Relaxed structures: P3121 Te(10-10) on Fm-3m ZrO2(110)

2 cells of Te(10-10) on 3 of ZrO2(110), with [0001] along [1-1-2]; the film is strained by +4.6% and −1.5% in the plane and −2.8% along its normal. The learned potential PET-MAD placed the film on the substrate, for up to three pairs of terminations. DFT then relaxed up to 6 Å on each side of the interface, with the rest of the substrate held and the rest of the film rigid, and the same atoms of each slab alone.

The interface (O66Te36Zr33), relaxed in r2SCAN+rVV10:
135
Lattice="3.5926 5.0807 0 -7.1852 5.0807 0 0 0 56" pbc="T T F"
O -5.389 3.863 7.355
O -1.797 3.863 7.355
O 1.796 3.863 7.355
O -5.389 6.308 7.355
O -1.796 6.308 7.355
O 1.797 6.308 7.355
Zr -3.592 5.079 7.618
Zr 0.001 5.079 7.618
Zr -3.592 10.16 7.618
Zr -1.795 2.539 9.009
Zr -5.387 7.62 9.009
Zr -1.795 7.62 9.009
O 0.001 1.272 9.192
O -3.591 3.796 9.191
O 0.002 3.796 9.191
O -3.592 6.353 9.192
O 0.001 6.353 9.192
O -3.591 8.877 9.191
O -1.796 1.271 10.985
O -5.389 3.819 10.985
O -1.796 3.819 10.985
O 1.797 3.819 10.985
O -5.388 6.352 10.985
O -1.796 6.352 10.985
Zr 0 0 11.059
Zr -3.593 5.081 11.059
Zr 0 5.081 11.059
O 0 1.27 12.774
Zr -1.796 2.54 12.774
Zr 1.796 2.54 12.774
O -3.593 3.81 12.774
O 0 3.81 12.774
O -3.593 6.351 12.774
O 0 6.351 12.774
Zr -1.796 7.621 12.774
O -3.593 8.891 12.774
Zr 0 0 14.57
O -1.796 1.27 14.57
O -5.389 3.811 14.57
O -1.796 3.811 14.57
O 1.796 3.81 14.57
Zr -3.593 5.081 14.57
Zr 0 5.081 14.57
O -5.389 6.351 14.57
O -1.796 6.351 14.57
O 0 1.27 16.367
Zr -1.796 2.54 16.367
Zr 1.796 2.54 16.367
O -3.593 3.81 16.367
O 0 3.81 16.367
O -3.593 6.351 16.367
O 0 6.351 16.367
Zr -1.796 7.621 16.367
O -3.593 8.891 16.367
Zr 0 0 18.163
O -1.796 1.27 18.163
O -5.389 3.811 18.163
O -1.796 3.811 18.163
O 1.796 3.81 18.163
Zr -3.593 5.081 18.163
Zr 0 5.081 18.163
O -5.389 6.351 18.163
O -1.796 6.351 18.163
O 0 1.27 19.959
Zr -1.796 2.54 19.959
Zr 1.796 2.54 19.959
O -3.593 3.81 19.959
O 0 3.81 19.959
O -3.593 6.351 19.959
O 0 6.351 19.959
Zr -1.796 7.621 19.959
O -3.593 8.891 19.959
Zr 0.005 0.036 21.694
O -5.389 4.055 21.725
O -1.798 4.06 21.705
Zr -3.591 5.109 21.691
Zr -0.007 5.107 21.693
O -1.766 1.503 21.79
O 1.8 4.042 21.762
O -5.404 6.589 21.779
O -1.805 6.588 21.796
O 0.035 1.078 23.603
O -3.587 3.6 23.558
O -0.015 3.613 23.56
O -3.63 6.16 23.57
O 0.017 6.176 23.55
O -3.581 8.694 23.587
Zr -5.386 7.554 23.718
Zr -1.792 2.409 23.775
Zr -1.797 7.526 23.754
Zr -3.563 4.923 25.157
Zr -0.009 4.967 25.159
Zr -3.608 10.035 25.206
O -1.805 3.811 25.375
O 1.798 3.835 25.359
O -5.385 3.853 25.405
O -1.79 6.271 25.356
O 1.794 6.271 25.412
O -5.378 6.326 25.456
Te -4.302 6.944 27.55
Te -0.347 4.131 28.146
Te 0.521 0.771 28.688
Te -3.078 3.563 28.783
Te -2.753 8.248 29.668
Te 0.819 5.996 29.89
Te 1.483 3.004 31.617
Te -2.146 5.52 31.62
Te -1.13 2.293 32.593
Te -4.722 4.833 32.593
Te 2.647 4.704 33.593
Te -0.946 7.244 33.593
Te -0.334 4.278 35.359
Te -3.927 6.819 35.359
Te 0.666 1.022 36.352
Te -2.926 3.563 36.352
Te 0.851 5.974 37.352
Te -2.742 8.514 37.352
Te 1.462 3.008 39.118
Te -2.13 5.548 39.118
Te -1.13 2.293 40.111
Te -4.722 4.833 40.111
Te 2.647 4.704 41.111
Te -0.946 7.244 41.111
Te -0.334 4.278 42.877
Te -3.927 6.819 42.877
Te 0.666 1.022 43.87
Te -2.926 3.563 43.87
Te 0.854 5.963 44.847
Te -2.738 8.503 44.847
Te 1.441 2.958 46.693
Te -2.151 5.498 46.693
Te -1.144 2.248 47.753
Te -4.737 4.788 47.753
Te 2.603 4.68 48.629
Te -0.989 7.22 48.629

The strained slab of P3121 Te(10-10) alone (Te36), relaxed in r2SCAN+rVV10:
36
Lattice="3.5926 5.0807 0 -7.1852 5.0807 0 0 0 34.56" pbc="T T F"
Te -0.311 4.346 6.91
Te -3.903 6.887 6.908
Te 0.73 1.077 7.814
Te -2.864 3.616 7.814
Te 0.931 5.998 8.836
Te -2.663 8.539 8.835
Te 1.515 3.013 10.652
Te -2.078 5.553 10.652
Te -1.075 2.301 11.634
Te -4.668 4.841 11.634
Te 2.702 4.712 12.634
Te -0.891 7.252 12.634
Te -0.279 4.286 14.4
Te -3.872 6.827 14.4
Te 0.721 1.03 15.394
Te -2.871 3.571 15.394
Te 0.905 5.982 16.393
Te -2.687 8.522 16.393
Te 1.517 3.016 18.159
Te -2.075 5.556 18.159
Te -1.075 2.301 19.153
Te -4.668 4.841 19.153
Te 2.702 4.712 20.152
Te -0.891 7.252 20.152
Te -0.279 4.286 21.919
Te -3.872 6.827 21.919
Te 0.721 1.03 22.912
Te -2.871 3.571 22.912
Te 0.909 5.971 23.889
Te -2.683 8.511 23.889
Te 1.496 2.966 25.735
Te -2.096 5.506 25.735
Te -1.089 2.256 26.794
Te -4.682 4.796 26.794
Te 2.658 4.688 27.67
Te -0.934 7.228 27.67
